Relaxed structures: Ag3In with Zn on 2 of 5 In sites

The cell and atoms relaxed within their starting symmetry. The learned potential PET-MAD chose the sites of any additives.

The crystal (Ag15In3Zn2), relaxed in r2SCAN:
{"group": "C2/m", "cell": {"a": 17.539, "b": 5.836, "c": 7.152, "beta": 105.79}, "sites": [["Ag", "2c", 0, 0, 0.5], ["Ag", "4e", 0.25, 0.25, 0], ["Ag", "4i", 0.1027, 0.5, 0.9061], ["Ag", "4i", 0.2012, 0, 0.3036], ["Ag", "8j", 0.0532, 0.2538, 0.2026], ["Ag", "8j", 0.1545, 0.2499, 0.5977], ["In", "2d", 0, 0.5, 0.5], ["In", "4i", 0.0996, 0, 0.8981], ["Zn", "4i", 0.2008, 0.5, 0.3009]]}
